Relaxed crystal structures

CaInP (P4/nmm), relaxed in r2SCAN+rVV10:
{"group": "P4/nmm", "origin": 2, "cell": {"a": 4.099, "c": 9.06}, "sites": [["Ca", "2c", 0.25, 0.25, 0.1537], ["In", "2c", 0.25, 0.25, 0.5642], ["P", "2c", 0.25, 0.25, 0.8347]]}

LuCuIn (P-62m), relaxed in r2SCAN+rVV10:
{"group": "P-62m", "cell": {"a": 7.351, "c": 3.774}, "sites": [["Lu", "3f", 0.4085, 0, 0], ["Cu", "1a", 0, 0, 0], ["Cu", "2d", "1/3", "2/3", 0.5], ["In", "3g", 0.7415, 0, 0.5]]}

BaHgIn (Imm2), relaxed in r2SCAN+rVV10:
{"group": "Imm2", "cell": {"a": 5.145, "b": 8.326, "c": 8.773}, "sites": [["Ba", "2a", 0, 0, 0], ["Ba", "2b", 0, 0.5, 0.0754], ["Hg", "4d", 0, 0.2168, 0.3755], ["In", "4d", 0, 0.3137, 0.7069]]}
